Relaxed point defects in ZrS2Se2Ga2 (R3m)

Each is one defect in a periodic cell, named by the atoms that it adds and removes. Nearby atoms may have rearranged, and its site needn't be the most stable one. Unless it was free, the lattice is the bulk crystal's, which may come from another functional.

One Ga vacancy (Ga13S14Se14Zr7, charge -1), relaxed in r2SCAN+rVV10:
48
Lattice="-9.29 3.2181 0 -1.858 9.6544 0 -1.858 -1.0727 -13.8613" pbc="T T T"
Zr -11.135 2.141 -13.859
Zr -7.412 2.135 -13.857
Zr -3.698 2.131 -13.832
Zr -7.422 8.565 -13.846
S -3.707 -0.031 -12.417
S -9.27 3.213 -12.436
S -5.571 3.21 -12.424
S -11.129 6.425 -12.429
S -7.415 6.409 -12.422
S -3.711 6.425 -12.448
S -9.289 9.638 -12.438
Se -3.838 4.367 -9.359
Se -11.241 10.853 -9.376
Se -1.924 1.05 -9.346
Se -5.629 1.169 -9.335
Se -9.319 7.543 -9.272
Se -5.882 7.426 -8.688
Se -7.545 4.657 -8.639
Ga -1.923 3.264 -8.275
Ga -9.389 9.687 -8.26
Ga -5.595 3.254 -8.069
Ga -3.702 6.467 -8.106
Ga -5.643 9.76 -8.076
Ga -9.415 3.227 -8.036
Ga -7.228 6.306 -6.587
Ga -1.869 3.141 -5.848
Ga -9.261 9.709 -5.835
Ga -5.474 3.152 -5.65
Ga -3.579 6.397 -5.681
Ga -5.534 9.684 -5.661
Ga -9.287 3.143 -5.631
Se -9.023 7.367 -5.131
Se -7.372 4.409 -4.775
Se -5.618 7.399 -4.807
Se -1.812 1.083 -4.469
Se -3.596 4.256 -4.492
Se -7.427 10.681 -4.471
Se -11.045 10.665 -4.431
S -3.689 2.131 -1.403
S -1.837 5.334 -1.417
S -9.279 5.361 -1.418
S -5.563 5.355 -1.438
S -7.409 8.568 -1.43
S -3.709 8.569 -1.421
S -9.274 11.799 -1.418
Zr -7.412 6.429 -0.003
Zr -3.711 6.418 -0.001
Zr -9.273 9.635 -0.002

One Se vacancy (Ga14S14Se13Zr7, charge +2), relaxed in r2SCAN+rVV10:
48
Lattice="-9.29 3.2181 0 -1.858 9.6544 0 -1.858 -1.0727 -13.8613" pbc="T T T"
S -3.7 -0.024 -12.466
S -9.268 3.202 -12.472
S -5.548 3.207 -12.462
S -11.127 6.412 -12.463
S -7.402 6.423 -12.466
S -3.701 6.419 -12.471
S -9.266 9.634 -12.469
Se -5.588 1.078 -9.368
Se -1.92 1.07 -9.375
Se -7.452 4.299 -9.37
Se -3.771 4.359 -9.381
Se -9.265 7.524 -9.379
Se -11.213 10.736 -9.372
Ga -1.889 3.244 -8.186
Ga -9.349 3.21 -8.144
Ga -5.603 3.253 -8.141
Ga -9.293 9.66 -8.145
Ga -3.758 0.363 -7.995
Ga -7.738 6.258 -8.015
Ga -3.424 6.272 -7.986
Ga -9.313 3.222 -5.708
Ga -5.592 3.231 -5.704
Ga -1.887 3.234 -5.728
Ga -9.297 9.671 -5.707
Ga -3.724 6.447 -5.571
Ga -7.437 6.454 -5.594
Ga -5.59 9.655 -5.579
Se -1.852 1.108 -4.532
Se -7.447 4.292 -4.529
Se -3.73 4.282 -4.513
Se -9.326 7.534 -4.541
Se -5.582 7.52 -4.474
Se -11.13 10.755 -4.511
Se -7.455 10.753 -4.514
S -3.686 2.13 -1.468
S -5.55 5.349 -1.469
S -1.83 5.346 -1.465
S -9.26 5.356 -1.46
S -7.408 8.571 -1.47
S -3.689 8.567 -1.476
S -9.258 11.785 -1.454
Zr -9.27 3.205 -0.041
Zr -5.54 3.206 -0.034
Zr -1.835 3.198 -0.033
Zr -7.402 6.431 -0.035
Zr -3.693 6.42 -0.045
Zr -9.269 9.632 -0.03
Zr -5.548 9.636 -0.045

One interstitial Ga atom (Ga15S14Se14Zr7, charge +1), relaxed in r2SCAN+rVV10:
50
Lattice="-9.29 3.2181 0 -1.858 9.6544 0 -1.858 -1.0727 -13.8613" pbc="T T T"
Zr -3.713 8.585 -13.778
S -3.823 0.063 -12.464
S -5.557 3.207 -12.51
S -9.173 3.29 -12.455
S -11.138 6.402 -12.504
S -7.427 6.414 -12.505
S -9.299 9.649 -12.489
S -3.734 6.296 -12.449
Ga -3.705 8.591 -10.938
Se -9.292 7.513 -9.367
Se -5.557 1.088 -9.339
Se -7.437 4.274 -9.343
Se -3.73 4.304 -9.336
Se -1.849 1.065 -9.235
Se -5.562 7.52 -9.23
Se -11.165 10.736 -9.228
Ga -9.242 3.242 -8.054
Ga -5.577 3.219 -8.131
Ga -1.866 3.313 -8.127
Ga -7.515 6.375 -8.133
Ga -3.727 6.378 -8.052
Ga -9.204 9.611 -8.133
Ga -5.62 9.687 -8.057
Ga -5.583 3.226 -5.699
Ga -1.867 3.222 -5.691
Ga -7.438 6.434 -5.696
Ga -9.291 9.659 -5.695
Ga -9.277 3.224 -5.639
Ga -3.724 6.427 -5.638
Ga -5.586 9.666 -5.643
Se -1.852 1.095 -4.514
Se -7.417 4.313 -4.502
Se -3.718 4.28 -4.508
Se -9.289 7.518 -4.538
Se -5.591 7.515 -4.513
Se -11.134 10.725 -4.51
Se -7.448 10.748 -4.512
S -3.709 2.131 -1.503
S -9.279 5.302 -1.453
S -5.57 5.345 -1.517
S -1.841 5.369 -1.515
S -7.43 8.592 -1.496
S -3.674 8.606 -1.438
S -9.329 11.81 -1.415
Zr -5.535 3.202 -0.089
Zr -1.854 3.239 -0.097
Zr -7.429 6.448 -0.106
Zr -3.733 6.419 -0.098
Zr -9.284 9.637 -0.058
Zr -5.579 9.634 -0.053

One interstitial Ga atom (Ga15S14Se14Zr7, charge +3), relaxed in r2SCAN+rVV10:
50
Lattice="-9.29 3.2181 0 -1.858 9.6544 0 -1.858 -1.0727 -13.8613" pbc="T T T"
Zr -9.28 5.35 -13.495
S -3.671 0.01 -12.481
S -5.612 3.236 -12.503
S -3.707 6.413 -12.494
S -9.293 9.599 -12.507
S -9.277 3.111 -12.39
S -11.224 6.471 -12.39
S -7.348 6.466 -12.378
Se -7.435 4.236 -9.367
Se -9.358 7.551 -9.366
Se -5.513 7.554 -9.379
Se -5.583 1.086 -9.265
Se -1.869 1.098 -9.271
Se -3.719 4.296 -9.259
Se -11.151 10.735 -9.262
Ga -7.436 6.449 -8.413
Ga -9.296 3.234 -8.136
Ga -5.595 3.235 -8.119
Ga -1.85 3.226 -8.107
Ga -3.738 6.444 -8.124
Ga -9.295 9.643 -8.122
Ga -5.587 9.645 -8.129
Ga -7.424 6.453 -6.032
Ga -9.376 3.188 -5.693
Ga -5.505 3.229 -5.678
Ga -1.887 3.152 -5.661
Ga -3.648 6.386 -5.687
Ga -9.277 9.736 -5.68
Ga -5.616 9.71 -5.686
Se -7.444 4.419 -4.632
Se -9.181 7.468 -4.609
Se -5.652 7.459 -4.616
Se -1.877 1.042 -4.456
Se -3.684 4.292 -4.454
Se -11.14 10.736 -4.465
Se -7.435 10.769 -4.462
Ga -7.424 6.428 -2.898
S -3.697 2.125 -1.455
S -1.853 5.35 -1.478
S -3.706 8.579 -1.472
S -9.281 11.799 -1.481
S -9.186 5.425 -1.41
S -5.689 5.417 -1.427
S -7.395 8.443 -1.425
Zr -9.301 9.637 -0.062
Zr -5.565 3.138 -0.035
Zr -1.901 3.248 -0.014
Zr -3.689 6.455 -0.046
Zr -5.491 9.669 -0.004
Zr -11.122 12.838 -0.032

One interstitial Zr atom (Ga14S14Se14Zr8, charge +2), loosely relaxed in r2SCAN+rVV10:
50
Lattice="-9.29 3.2181 0 -1.858 9.6544 0 -1.858 -1.0727 -13.8613" pbc="T T T"
Zr -5.543 5.42 -13.85
Zr -7.456 2.045 -13.813
Zr -11.105 2.143 -13.839
Zr -3.795 2.189 -13.806
Zr -7.34 8.591 -13.836
Zr -9.283 5.355 -13.622
S -3.674 -0.001 -12.427
S -5.595 3.229 -12.436
S -11.179 6.448 -12.402
S -3.671 6.427 -12.438
S -9.272 9.599 -12.449
S -9.229 3.154 -12.339
S -7.343 6.427 -12.338
Se -7.439 4.244 -9.355
Se -9.343 7.544 -9.362
Se -5.531 7.543 -9.356
Se -5.584 1.078 -9.333
Se -1.874 1.085 -9.323
Se -3.72 4.29 -9.321
Se -11.16 10.732 -9.307
Ga -7.441 6.441 -8.369
Ga -9.314 3.222 -8.163
Ga -5.577 3.212 -8.162
Ga -1.866 3.214 -8.157
Ga -3.726 6.423 -8.155
Ga -9.296 9.664 -8.163
Ga -5.593 9.664 -8.16
Ga -7.436 6.439 -5.973
Ga -1.926 3.148 -5.72
Ga -9.403 3.174 -5.731
Ga -5.478 3.2 -5.725
Ga -3.632 6.356 -5.726
Ga -5.621 9.744 -5.721
Ga -9.271 9.777 -5.734
Se -7.448 4.325 -4.656
Se -5.594 7.497 -4.652
Se -9.271 7.521 -4.642
Se -1.88 1.061 -4.477
Se -3.699 4.283 -4.461
Se -11.146 10.728 -4.492
Se -7.438 10.764 -4.463
Zr -7.457 6.446 -2.816
S -3.711 2.163 -1.408
S -9.236 5.341 -1.436
S -5.607 5.384 -1.449
S -1.858 5.365 -1.441
S -7.358 8.554 -1.44
S -3.699 8.572 -1.431
S -9.286 11.798 -1.435
Zr -9.32 9.636 -0.004

One interstitial Zr atom (Ga14S14Se14Zr8, charge +4), relaxed in r2SCAN+rVV10:
50
Lattice="-9.29 3.2181 0 -1.858 9.6544 0 -1.858 -1.0727 -13.8613" pbc="T T T"
Zr -7.458 8.54 -13.845
Zr -11.111 8.575 -13.848
S -3.6 -0.056 -12.462
S -9.391 3.136 -12.465
S -3.741 6.556 -12.459
S -5.58 3.21 -12.446
S -11.154 6.431 -12.424
S -7.444 6.411 -12.418
S -9.283 9.65 -12.421
Zr -3.727 8.579 -10.814
Se -5.555 1.09 -9.401
Se -7.429 4.276 -9.397
Se -3.738 4.302 -9.404
Se -9.296 7.522 -9.418
Se -1.844 1.104 -9.273
Se -5.597 7.51 -9.259
Se -11.131 10.708 -9.273
Ga -5.573 3.215 -8.162
Ga -9.201 3.243 -8.076
Ga -1.877 3.416 -8.12
Ga -7.607 6.328 -8.123
Ga -3.731 6.338 -8.071
Ga -9.103 9.567 -8.109
Ga -5.642 9.721 -8.072
Ga -5.562 3.214 -5.73
Ga -1.858 3.232 -5.685
Ga -7.44 6.433 -5.692
Ga -9.27 9.658 -5.675
Ga -9.278 3.217 -5.643
Ga -3.715 6.427 -5.636
Ga -5.573 9.661 -5.64
Se -1.845 1.096 -4.546
Se -7.4 4.296 -4.549
Se -3.716 4.28 -4.525
Se -9.283 7.517 -4.536
Se -5.583 7.507 -4.543
Se -11.129 10.724 -4.537
Se -7.424 10.749 -4.526
S -9.289 5.444 -1.508
S -3.794 8.534 -1.5
S -9.217 11.754 -1.499
S -3.664 2.102 -1.398
S -5.619 5.334 -1.415
S -1.849 5.419 -1.396
S -7.431 8.582 -1.409
Zr -9.292 3.215 -0.4
Zr -5.501 3.161 -0.037
Zr -1.849 3.31 -0.033
Zr -3.811 6.398 -0.029
Zr -7.457 6.463 -0.009

One interstitial Zr atom (Ga14S14Se14Zr8, charge +3, atomic moments summing to 0.6 μB), loosely relaxed in r2SCAN+rVV10:
50
Lattice="-9.29 3.2181 0 -1.858 9.6544 0 -1.858 -1.0727 -13.8613" pbc="T T T"
Zr -7.444 2.043 -13.814
Zr -3.794 2.196 -13.802
Zr -7.321 8.606 -13.824
Zr -12.962 11.771 -13.84
Zr -9.28 5.349 -13.545
S -9.277 9.594 -12.455
S -3.656 0.009 -12.429
S -5.604 3.239 -12.441
S -7.342 6.437 -12.359
S -3.686 6.424 -12.433
S -11.187 6.458 -12.386
S -9.254 3.142 -12.341
Se -7.441 4.238 -9.355
Se -9.348 7.549 -9.361
Se -5.526 7.546 -9.36
Se -5.584 1.082 -9.342
Se -1.879 1.088 -9.317
Se -3.723 4.291 -9.328
Se -11.159 10.733 -9.312
Ga -7.442 6.442 -8.397
Ga -9.319 3.221 -8.166
Ga -5.574 3.212 -8.166
Ga -1.871 3.219 -8.159
Ga -3.724 6.422 -8.163
Ga -9.292 9.67 -8.167
Ga -5.601 9.665 -8.164
Ga -7.443 6.441 -5.996
Ga -1.93 3.143 -5.718
Ga -9.409 3.167 -5.733
Ga -5.467 3.2 -5.727
Ga -3.626 6.351 -5.733
Ga -9.275 9.783 -5.735
Ga -5.631 9.754 -5.724
Se -7.445 4.332 -4.654
Se -5.602 7.493 -4.652
Se -9.265 7.515 -4.632
Se -1.882 1.053 -4.477
Se -3.694 4.287 -4.456
Se -11.15 10.726 -4.487
Se -7.446 10.768 -4.459
Zr -7.44 6.438 -2.873
S -3.706 2.153 -1.401
S -9.22 5.371 -1.421
S -5.626 5.396 -1.427
S -1.848 5.354 -1.442
S -7.373 8.519 -1.415
S -3.692 8.577 -1.43
S -9.271 11.8 -1.435
Zr -3.665 6.476 0
Zr -9.323 9.649 -0.005

One interstitial Se atom (Ga14S14Se15Zr7, charge +2), loosely relaxed in r2SCAN+rVV10:
50
Lattice="-9.29 3.2181 0 -1.858 9.6544 0 -1.858 -1.0727 -13.8613" pbc="T T T"
Zr -3.779 8.341 -13.779
S -5.618 2.94 -12.585
S -11.187 6.159 -12.574
S -7.509 6.207 -12.582
S -9.374 9.436 -12.553
S -3.935 -0.168 -12.532
S -9.071 3.16 -12.524
S -3.834 5.997 -12.537
Se -10.676 2.385 -11.252
Se -5.503 1.237 -9.263
Se -7.402 4.442 -9.285
Se -3.686 4.473 -9.262
Se -9.265 7.674 -9.236
Se -5.524 7.69 -9.229
Se -1.822 1.372 -9.065
Se -11.105 10.901 -9.022
Ga -5.545 3.379 -8.096
Ga -7.414 6.566 -8.098
Ga -9.153 9.778 -8.075
Ga -9.235 3.471 -8.001
Ga -3.75 6.546 -8.024
Ga -11.144 6.726 -7.973
Ga -5.538 9.829 -8.036
Ga -5.557 3.368 -5.665
Ga -7.401 6.57 -5.659
Ga -9.26 3.379 -5.576
Ga -1.87 3.413 -5.574
Ga -3.718 6.574 -5.587
Ga -9.277 9.808 -5.611
Ga -5.561 9.792 -5.618
Se -1.845 1.236 -4.48
Se -7.391 4.447 -4.471
Se -9.249 7.662 -4.497
Se -5.57 7.655 -4.464
Se -11.128 10.867 -4.482
Se -7.422 10.888 -4.497
Se -3.739 4.444 -4.434
S -3.73 1.877 -1.608
S -1.921 5.125 -1.591
S -7.507 8.417 -1.588
S -9.345 5.059 -1.501
S -5.686 5.078 -1.531
S -3.724 8.373 -1.498
S -9.406 11.584 -1.471
Zr -7.528 6.329 -0.26
Zr -5.51 2.881 -0.216
Zr -1.897 3.018 -0.158
Zr -3.8 6.18 -0.16
Zr -5.604 9.38 -0.106
Zr -9.38 9.451 -0.111

One interstitial Se atom (Ga14S14Se15Zr7, charge +4), relaxed in r2SCAN+rVV10:
50
Lattice="-9.29 3.2181 0 -1.858 9.6544 0 -1.858 -1.0727 -13.8613" pbc="T T T"
Zr -3.704 2.221 -13.855
Zr -9.325 5.428 -13.851
Zr -7.507 8.543 -13.858
Zr -3.72 8.532 -13.856
Zr -5.629 5.342 -13.809
Zr -11.177 8.6 -13.764
S -3.748 0.008 -12.362
S -5.572 3.209 -12.397
S -11.17 6.439 -12.389
S -7.48 6.443 -12.415
S -3.756 6.445 -12.394
S -9.276 9.656 -12.415
S -9.282 3.23 -12.34
Ga -9.205 3.254 -9.967
Ga -5.678 9.708 -9.993
Se -5.756 7.365 -9.732
Se -10.988 10.546 -9.709
Se -5.81 1.233 -9.511
Se -1.875 1.272 -9.463
Se -7.259 4.472 -9.392
Se -9.308 7.54 -9.229
Se -3.644 4.395 -9.122
Ga -3.742 6.771 -8.666
Ga -5.562 3.236 -8.165
Ga -7.435 6.542 -8.084
Ga -9.308 9.694 -8.096
Ga -11.103 6.474 -7.976
Se -3.711 8.384 -6.762
Ga -5.538 3.164 -5.788
Ga -1.808 3.147 -5.579
Ga -7.388 6.449 -5.646
Ga -9.319 9.609 -5.649
Ga -9.406 3.023 -5.066
Ga -5.416 9.419 -5.092
Ga -3.679 6.603 -4.971
Se -7.404 4.224 -4.623
Se -3.722 4.258 -4.552
Se -7.375 10.684 -4.615
Se -9.253 7.481 -4.47
Se -1.852 1.149 -4.12
Se -5.746 7.33 -3.993
Se -10.9 10.578 -4
S -3.68 2.132 -1.395
S -9.285 5.334 -1.351
S -5.618 5.34 -1.366
S -1.873 5.384 -1.374
S -7.481 8.606 -1.398
S -3.722 8.592 -1.372
S -9.285 11.828 -1.352
Zr -5.492 3.19 -0.01

One interstitial Se atom (Ga14S14Se15Zr7, charge -2), loosely relaxed in r2SCAN+rVV10:
50
Lattice="-9.29 3.2181 0 -1.858 9.6544 0 -1.858 -1.0727 -13.8613" pbc="T T T"
Zr -5.576 5.476 -13.669
Zr -7.325 8.525 -13.679
Zr -3.8 8.513 -13.673
S -11.146 6.418 -12.882
S -3.687 0.506 -12.599
S -9.273 3.207 -12.567
S -5.552 3.179 -12.613
S -3.276 6.142 -12.571
S -7.857 6.176 -12.588
S -9.29 9.654 -12.598
Se -5.552 7.517 -11.936
Se -5.579 1.082 -9.28
Se -1.875 1.078 -9.278
Se -7.448 4.312 -9.272
Se -3.725 4.295 -9.29
Se -9.3 7.518 -9.277
Se -11.165 10.732 -9.273
Se -5.579 7.515 -8.88
Ga -9.307 3.219 -8.093
Ga -5.589 3.225 -8.101
Ga -1.872 3.216 -8.096
Ga -9.301 9.66 -8.093
Ga -7.542 6.395 -7.996
Ga -3.632 6.371 -7.999
Ga -5.592 9.766 -7.997
Ga -9.294 3.23 -5.662
Ga -5.584 3.225 -5.671
Ga -1.865 3.214 -5.658
Ga -9.3 9.667 -5.662
Ga -7.48 6.421 -5.601
Ga -3.665 6.407 -5.598
Ga -5.588 9.707 -5.599
Se -1.842 1.086 -4.466
Se -7.427 4.282 -4.469
Se -3.722 4.261 -4.465
Se -9.317 7.539 -4.467
Se -5.565 7.513 -4.532
Se -11.125 10.765 -4.465
Se -7.463 10.757 -4.468
S -9.363 5.168 -1.663
S -1.955 5.534 -1.655
S -7.224 8.587 -1.666
S -3.787 2.042 -1.597
S -5.456 5.355 -1.574
S -9.335 11.901 -1.569
S -3.706 8.566 -1.447
Zr -1.896 3.273 -0.488
Zr -7.486 6.411 -0.463
Zr -9.222 9.635 -0.446
Zr -5.58 3.237 -0.154

One interstitial Se atom (Ga14S14Se15Zr7, charge +1, atomic moments summing to 0.7 μB), loosely relaxed in r2SCAN+rVV10:
50
Lattice="-9.29 3.2181 0 -1.858 9.6544 0 -1.858 -1.0727 -13.8613" pbc="T T T"
Zr -3.793 8.355 -13.774
S -5.631 2.948 -12.578
S -11.202 6.176 -12.57
S -7.518 6.226 -12.58
S -9.391 9.442 -12.553
S -3.981 -0.154 -12.546
S -9.062 3.167 -12.511
S -3.845 6.009 -12.527
Se -10.694 2.4 -11.272
Se -5.51 1.234 -9.272
Se -7.395 4.435 -9.295
Se -3.675 4.458 -9.265
Se -9.251 7.67 -9.258
Se -5.515 7.683 -9.246
Se -1.819 1.361 -9.089
Se -11.056 10.866 -9.035
Ga -5.54 3.372 -8.095
Ga -7.409 6.561 -8.104
Ga -9.231 3.443 -8.013
Ga -3.723 6.55 -8.037
Ga -11.12 6.716 -7.982
Ga -9.129 9.755 -8.031
Ga -5.542 9.826 -8.047
Ga -5.551 3.362 -5.665
Ga -7.399 6.571 -5.664
Ga -9.252 3.372 -5.599
Ga -1.854 3.408 -5.581
Ga -3.713 6.572 -5.612
Ga -9.248 9.781 -5.596
Ga -5.559 9.796 -5.631
Se -1.836 1.228 -4.482
Se -7.386 4.443 -4.475
Se -9.24 7.638 -4.46
Se -5.562 7.656 -4.468
Se -11.121 10.859 -4.488
Se -7.406 10.888 -4.473
Se -3.729 4.445 -4.44
S -3.747 1.899 -1.609
S -1.934 5.14 -1.58
S -7.534 8.413 -1.578
S -9.35 5.068 -1.475
S -5.695 5.088 -1.519
S -3.737 8.373 -1.487
S -9.419 11.599 -1.465
Zr -5.53 2.886 -0.212
Zr -1.913 3.026 -0.153
Zr -7.529 6.339 -0.234
Zr -3.806 6.18 -0.146
Zr -5.615 9.396 -0.126
Zr -9.396 9.467 -0.104

One interstitial Se atom (Ga14S14Se15Zr7, charge -1, atomic moments summing to 0.7 μB), loosely relaxed in r2SCAN+rVV10:
50
Lattice="-9.29 3.2181 0 -1.858 9.6544 0 -1.858 -1.0727 -13.8613" pbc="T T T"
Zr -3.747 8.518 -13.754
Zr -5.564 5.451 -13.717
Zr -7.297 8.534 -13.731
S -11.164 6.433 -12.837
S -3.736 0.43 -12.58
S -9.265 3.213 -12.567
S -5.555 3.181 -12.603
S -7.798 6.266 -12.56
S -9.3 9.62 -12.626
S -3.298 6.124 -12.55
Se -5.261 7.43 -11.916
Se -5.599 1.093 -9.282
Se -1.893 1.085 -9.282
Se -7.467 4.32 -9.283
Se -3.749 4.305 -9.29
Se -9.316 7.52 -9.277
Se -11.179 10.741 -9.276
Se -5.629 7.539 -8.883
Ga -9.322 3.23 -8.098
Ga -5.615 3.236 -8.105
Ga -1.893 3.226 -8.101
Ga -9.315 9.66 -8.097
Ga -7.571 6.391 -7.991
Ga -3.666 6.392 -8.019
Ga -5.61 9.789 -7.996
Ga -9.304 3.229 -5.667
Ga -5.599 3.233 -5.678
Ga -1.879 3.22 -5.665
Ga -9.309 9.667 -5.667
Ga -7.497 6.426 -5.597
Ga -3.68 6.414 -5.617
Ga -5.595 9.713 -5.6
Se -1.847 1.094 -4.47
Se -7.441 4.285 -4.469
Se -3.737 4.271 -4.477
Se -9.336 7.543 -4.467
Se -5.574 7.516 -4.539
Se -11.138 10.761 -4.474
Se -7.473 10.763 -4.475
S -7.232 8.567 -1.653
S -3.769 2.039 -1.582
S -9.349 5.203 -1.636
S -1.946 5.511 -1.635
S -9.325 11.886 -1.568
S -5.476 5.364 -1.549
S -3.702 8.556 -1.465
Zr -9.154 9.61 -0.455
Zr -1.885 3.285 -0.445
Zr -7.477 6.377 -0.375
Zr -5.551 3.225 -0.16

One interstitial S atom (Ga14S15Se14Zr7, charge +2), relaxed in r2SCAN+rVV10:
50
Lattice="-9.29 3.2181 0 -1.858 9.6544 0 -1.858 -1.0727 -13.8613" pbc="T T T"
Zr -7.437 2.08 -13.857
Zr -9.318 5.303 -13.857
Zr -11.164 8.53 -13.845
S -3.735 -0.051 -12.467
S -7.468 6.371 -12.474
S -9.312 3.151 -12.445
S -5.585 3.154 -12.429
S -11.18 6.374 -12.436
S -3.743 6.385 -12.447
S -9.296 9.59 -12.43
Se -5.778 7.433 -9.895
Se -1.725 1.191 -9.458
Se -10.994 10.878 -9.449
Se -7.378 4.362 -9.348
Se -3.671 4.353 -9.274
Se -9.266 7.54 -9.323
Se -5.539 1.114 -9.215
Ga -3.781 6.69 -8.846
Ga -5.417 9.507 -8.777
Ga -7.352 6.504 -8.163
Ga -9.239 3.308 -8.143
Ga -5.572 3.314 -8.127
Ga -11.099 6.477 -8.13
Ga -9.312 9.645 -8.134
S -4.384 8.238 -6.931
Ga -9.23 3.302 -5.709
Ga -5.565 3.307 -5.738
Ga -1.808 3.262 -5.722
Ga -7.346 6.506 -5.668
Ga -9.303 9.65 -5.724
Ga -5.408 9.497 -5.09
Ga -3.773 6.704 -5.05
Se -3.676 4.368 -4.599
Se -7.384 10.759 -4.647
Se -7.364 4.351 -4.508
Se -9.266 7.549 -4.53
Se -1.72 1.19 -4.407
Se -10.986 10.869 -4.406
Se -5.753 7.427 -3.949
S -3.735 2.09 -1.452
S -9.303 5.318 -1.441
S -5.595 5.285 -1.417
S -1.872 5.323 -1.438
S -7.47 8.534 -1.416
S -3.726 8.519 -1.437
S -9.287 11.737 -1.43
Zr -1.881 3.173 -0.024
Zr -3.74 6.359 -0.009
Zr -5.596 9.598 -0.021
Zr -1.862 9.61 -0.035

One interstitial S atom (Ga14S15Se14Zr7, charge -2), relaxed in r2SCAN+rVV10:
50
Lattice="-9.29 3.2181 0 -1.858 9.6544 0 -1.858 -1.0727 -13.8613" pbc="T T T"
Zr -5.581 5.507 -13.617
Zr -7.316 8.529 -13.624
Zr -3.825 8.515 -13.622
S -11.152 6.432 -12.797
S -3.696 0.504 -12.529
S -9.285 3.213 -12.517
S -5.562 3.203 -12.55
S -7.852 6.199 -12.511
S -3.297 6.169 -12.501
S -9.29 9.662 -12.538
S -5.562 7.531 -12.077
Se -5.576 1.069 -9.26
Se -1.865 1.065 -9.259
Se -7.441 4.292 -9.257
Se -3.717 4.283 -9.27
Se -9.295 7.505 -9.257
Se -11.16 10.721 -9.258
Se -5.576 7.503 -8.999
Ga -9.299 3.205 -8.076
Ga -5.579 3.212 -8.085
Ga -1.867 3.203 -8.08
Ga -9.3 9.648 -8.08
Ga -7.502 6.393 -8.011
Ga -3.661 6.38 -8.011
Ga -5.584 9.716 -8.009
Ga -5.573 3.208 -5.654
Ga -9.287 3.217 -5.647
Ga -1.86 3.205 -5.645
Ga -7.458 6.414 -5.607
Ga -3.674 6.404 -5.603
Ga -9.293 9.655 -5.65
Ga -5.577 9.679 -5.602
Se -1.84 1.075 -4.458
Se -7.42 4.276 -4.46
Se -3.716 4.262 -4.456
Se -9.302 7.523 -4.461
Se -5.56 7.501 -4.502
Se -11.126 10.746 -4.458
Se -7.448 10.737 -4.458
S -9.372 5.192 -1.6
S -1.953 5.545 -1.586
S -7.236 8.591 -1.596
S -3.783 2.06 -1.529
S -5.469 5.369 -1.507
S -9.335 11.905 -1.505
S -3.714 8.58 -1.431
Zr -1.899 3.293 -0.408
Zr -7.494 6.416 -0.378
Zr -9.22 9.646 -0.367
Zr -5.58 3.247 -0.094

One interstitial S atom (Ga14S15Se14Zr7, charge -1, atomic moments summing to 0.7 μB), loosely relaxed in r2SCAN+rVV10:
50
Lattice="-9.29 3.2181 0 -1.858 9.6544 0 -1.858 -1.0727 -13.8613" pbc="T T T"
Zr -5.546 5.452 -13.667
Zr -7.267 8.507 -13.653
Zr -3.736 8.504 -13.699
S -11.152 6.427 -12.747
S -9.289 9.609 -12.564
S -3.72 0.39 -12.505
S -9.259 3.2 -12.506
S -5.543 3.178 -12.537
S -3.3 6.121 -12.472
S -7.759 6.261 -12.482
S -5.229 7.397 -12.04
Se -5.612 1.099 -9.265
Se -1.898 1.095 -9.267
Se -7.473 4.322 -9.271
Se -3.762 4.311 -9.275
Se -9.334 7.53 -9.266
Se -11.193 10.751 -9.266
Se -5.636 7.542 -8.994
Ga -9.327 3.237 -8.087
Ga -5.623 3.24 -8.089
Ga -1.907 3.235 -8.088
Ga -9.333 9.671 -8.088
Ga -7.553 6.414 -8.014
Ga -3.704 6.415 -8.031
Ga -5.618 9.756 -8.014
Ga -9.313 3.233 -5.657
Ga -5.606 3.235 -5.661
Ga -1.889 3.231 -5.654
Ga -9.32 9.672 -5.659
Ga -7.498 6.435 -5.612
Ga -3.709 6.431 -5.624
Ga -5.603 9.709 -5.61
Se -1.861 1.1 -4.467
Se -7.451 4.297 -4.465
Se -3.745 4.291 -4.47
Se -9.335 7.544 -4.46
Se -5.593 7.525 -4.521
Se -11.155 10.759 -4.471
Se -7.476 10.761 -4.469
S -9.333 5.205 -1.563
S -1.928 5.496 -1.567
S -7.223 8.547 -1.58
S -3.747 2.035 -1.507
S -5.473 5.358 -1.482
S -9.311 11.866 -1.506
S -3.696 8.551 -1.43
Zr -1.866 3.283 -0.356
Zr -9.132 9.6 -0.385
Zr -7.466 6.365 -0.29
Zr -5.526 3.214 -0.102

Ga in place of one Zr atom (Ga15S14Se14Zr6, charge +1), relaxed in r2SCAN+rVV10:
49
Lattice="-9.29 3.2181 0 -1.858 9.6544 0 -1.858 -1.0727 -13.8613" pbc="T T T"
Zr -3.697 2.09 -13.859
Zr -5.535 5.388 -13.842
Zr -7.4 8.551 -13.848
S -3.632 -0.07 -12.471
S -9.339 3.174 -12.49
S -9.279 9.638 -12.459
S -5.586 3.193 -12.448
S -11.144 6.426 -12.45
S -7.449 6.399 -12.434
S -3.702 6.462 -12.448
Se -5.577 1.09 -9.301
Se -1.864 1.087 -9.306
Se -7.438 4.305 -9.298
Se -3.717 4.303 -9.301
Se -9.291 7.524 -9.295
Se -5.574 7.525 -9.3
Se -11.152 10.745 -9.303
Ga -9.305 3.226 -8.143
Ga -5.583 3.225 -8.146
Ga -1.865 3.22 -8.146
Ga -7.436 6.443 -8.144
Ga -3.724 6.441 -8.147
Ga -9.3 9.665 -8.146
Ga -5.583 9.663 -8.146
Ga -9.298 3.222 -5.692
Ga -5.586 3.222 -5.697
Ga -1.864 3.219 -5.695
Ga -7.436 6.438 -5.694
Ga -3.719 6.44 -5.697
Ga -9.299 9.657 -5.697
Ga -5.582 9.659 -5.695
Se -1.864 1.082 -4.536
Se -7.437 4.3 -4.536
Se -3.723 4.299 -4.544
Se -9.294 7.516 -4.542
Se -5.575 7.517 -4.541
Se -11.15 10.736 -4.536
Se -7.439 10.736 -4.541
S -5.55 5.37 -1.454
S -3.724 2.124 -1.437
S -9.295 5.3 -1.431
S -1.858 5.332 -1.437
S -7.413 8.574 -1.434
S -3.659 8.594 -1.398
S -9.359 11.827 -1.415
Zr -5.597 3.224 -0.042
Zr -7.462 6.385 -0.041
Zr -9.311 9.676 -0.024
Ga -11.144 12.86 -0.009
